Relaxed point defects in NdIO5 (C2/c)

Each is one defect in a periodic cell, named by the atoms that it adds and removes. Nearby atoms may have rearranged, and its site needn't be the most stable one. Unless it was free, the lattice is the bulk crystal's, which may come from another functional.

I in place of one O atom (I11Nd10O49, charge +1), loosely relaxed in r2SCAN:
70
Lattice="3.291 6.5527 -6.9524 -4.5342 9.8291 -0.0112 5.7774 6.5527 6.9747" pbc="T T T"
Nd 2.491 9.58 -5.255
O 2.733 7.09 -5.09
O 4.469 9.671 -4.092
O 0.01 12.673 -3.853
O 1.962 4.749 -3.682
O 2.134 11.359 -3.653
O 1.768 17.787 -3.626
I 1.656 6.579 -3.485
I 6.143 9.816 -3.46
I 1.745 13.18 -3.441
O 1.392 8.451 -3.344
O 1.289 14.982 -3.33
O -1.473 9.862 -2.811
O 3.407 13.52 -2.833
O 3.149 6.746 -2.46
Nd 0.521 10.437 -2.205
O 0.621 5.937 -1.916
Nd 0.883 3.516 -1.754
Nd 5.425 13.403 -1.693
Nd 0.822 16.644 -1.682
O 5.443 9.333 -1.626
O 1.247 12.723 -1.556
O 5.625 15.905 -1.565
O -1.423 13.098 -1.03
O 3.023 16.517 -0.963
O -1.636 7.076 -0.866
O 2.931 9.915 -0.777
O 7.424 13.179 -0.553
O 0.193 1.866 -0.198
O -0.87 4.613 -0.176
O 4.682 11.684 -0.213
I -0.169 6.301 -0.072
I 1.561 8.482 -0.099
O 0.169 14.946 -0.123
O 4.782 18.232 -0.108
I -4.478 9.841 0.026
I 0.063 13.086 0.017
I 4.522 16.385 0.045
I 4.652 9.864 0.088
O -0.093 11.216 0.092
O 4.286 14.539 0.17
O 4.458 8.023 0.301
O 4.474 21.102 0.295
O -2.771 9.811 0.632
O 1.313 5.462 0.774
O 6.236 9.866 0.91
O 1.538 13.012 1.04
O 5.984 16.254 1.112
O 3.431 16.89 1.646
Nd 3.46 6.22 1.683
O -1.027 7.072 1.714
O 3.625 10.343 1.707
O -1.036 13.516 1.658
Nd -0.815 9.662 1.821
Nd 3.733 12.866 1.78
Nd 3.821 19.393 1.827
O 5.922 13.013 2.501
O 1.006 16.301 2.694
O 1.235 9.928 2.927
O 2.926 7.99 3.238
O 2.87 14.541 3.21
I 2.656 16.374 3.4
I 2.937 9.838 3.549
O 2.589 18.221 3.627
O 2.68 5.108 3.69
O 2.926 11.687 3.795
O 4.639 9.741 4.116
O -0.025 13.176 4.181
Nd 2.024 13.373 5.22
O 1.907 15.882 5.174

I in place of one O atom (I11Nd10O49, charge -1), loosely relaxed in r2SCAN:
70
Lattice="3.291 6.5527 -6.9524 -4.5342 9.8291 -0.0112 5.7774 6.5527 6.9747" pbc="T T T"
O 2.306 7.109 -5.473
Nd 2.58 9.54 -5.204
O 0.33 13.066 -4.529
O 4.75 9.695 -4.443
I 1.123 6.642 -3.674
O 1.893 11.221 -3.651
O 1.924 17.78 -3.598
I 1.786 13.064 -3.453
O 1.633 8.546 -3.255
O 1.828 14.928 -3.197
I -1.071 15.088 -2.843
O -1.245 9.728 -2.643
O 3.236 12.97 -2.376
O 0.589 12.596 -1.852
Nd 0.766 3.628 -1.812
O 0.363 6.121 -1.796
O 5.149 9.326 -1.848
O 5.12 15.906 -1.815
Nd 0.864 10.082 -1.741
Nd 5.387 13.381 -1.704
Nd 1.111 16.719 -1.584
O 7.515 13.203 -1.023
O 2.886 10.014 -0.593
O -1.752 13.2 -0.46
O 2.903 16.379 -0.46
O -1.76 6.723 -0.358
O 0.213 1.893 -0.314
O 0.184 8.4 -0.163
O 4.689 18.22 -0.183
O 4.857 11.632 -0.11
O 0.241 14.928 -0.095
I 0.01 6.551 0.043
I 4.568 9.797 0.022
I -0.022 13.076 0.01
I 4.624 16.386 0.084
O -0.149 4.713 0.24
O 4.307 7.954 0.163
O -0.195 11.243 0.22
O 4.491 14.534 0.247
O 4.337 21.145 0.176
O 1.765 6.429 0.51
O 6.277 9.516 0.548
O 1.695 12.923 0.543
O 6.324 16.336 0.652
O -2.955 9.807 0.794
Nd -0.861 9.524 1.709
Nd 3.58 12.752 1.671
Nd 3.725 6.262 1.759
Nd 3.675 19.551 1.804
O 3.925 10.259 1.857
O -0.502 13.564 1.914
O 3.942 16.929 1.861
O -0.365 7.002 1.952
O 1.329 9.878 2.547
O 5.317 13.762 2.708
O 1.324 16.549 2.654
O 6.55 11.208 2.905
O 2.934 7.961 3.244
O 2.852 14.549 3.21
I 2.86 9.811 3.5
I -1.577 13.087 3.498
I 2.931 16.398 3.494
O 2.716 5.103 3.669
O 2.793 11.676 3.717
O 2.906 18.259 3.772
O 4.371 9.745 4.478
O -0.077 13.175 4.502
O 2.122 15.883 5.211
Nd 2.132 13.396 5.284
I 5.756 6.621 6.904

I in place of one O atom (I11Nd10O49, atomic moments summing to 0.9 μB), loosely relaxed in r2SCAN:
70
Lattice="3.291 6.5527 -6.9524 -4.5342 9.8291 -0.0112 5.7774 6.5527 6.9747" pbc="T T T"
Nd 2.485 9.566 -5.244
O 2.219 13.617 -5.22
O 2.735 7.086 -5.094
O 4.488 9.675 -4.177
O 0.022 12.631 -3.816
O 1.987 4.741 -3.682
O 1.766 17.776 -3.682
O 2.183 11.372 -3.64
I 1.658 6.57 -3.487
I 6.148 9.808 -3.492
I 1.753 13.188 -3.431
O 1.382 8.438 -3.348
O 1.257 14.974 -3.321
O -1.466 9.846 -2.804
O 3.417 13.566 -2.841
O 3.156 6.752 -2.474
Nd 0.542 10.474 -2.21
O 0.63 5.932 -1.94
Nd 0.902 3.518 -1.744
O 5.484 9.338 -1.726
Nd 5.423 13.397 -1.683
Nd 0.832 16.653 -1.694
O 1.279 12.737 -1.542
O 5.636 15.898 -1.527
O -1.394 13.105 -1.058
O 3.031 16.522 -0.961
O -1.69 6.974 -0.895
O 2.643 10.014 -0.811
O 7.441 13.194 -0.561
O 0.221 1.861 -0.185
O 4.699 11.763 -0.159
O -0.801 4.586 -0.149
I -0.166 6.304 -0.082
I 1.59 8.527 -0.087
O 0.206 14.939 -0.129
O 4.78 18.231 -0.098
I -4.466 9.837 0.032
I 0.071 13.087 0.019
I 4.527 16.382 0.049
I 4.702 9.87 0.101
O -0.108 11.22 0.101
O 4.281 14.545 0.192
O 4.51 7.925 0.274
O 4.462 21.101 0.302
O -2.763 9.784 0.643
O 1.393 5.518 0.738
O 6.297 9.867 0.913
O 1.541 12.994 1.053
O 5.982 16.268 1.132
O -1.028 13.521 1.62
Nd 3.476 6.228 1.665
O 3.433 16.889 1.656
Nd -0.799 9.638 1.832
O 3.58 10.338 1.784
Nd 3.729 12.85 1.799
Nd 3.859 19.382 1.847
O 5.939 12.99 2.481
O 1.012 16.314 2.723
O 1.211 9.916 3.002
O 2.867 14.541 3.213
O 2.94 7.997 3.256
I 2.667 16.372 3.408
I 2.94 9.847 3.565
O 2.613 18.222 3.644
O 2.684 5.099 3.683
O 2.914 11.694 3.839
O 0.009 13.164 4.086
O 4.64 9.756 4.165
Nd 1.989 13.372 5.218
O 1.92 15.884 5.189
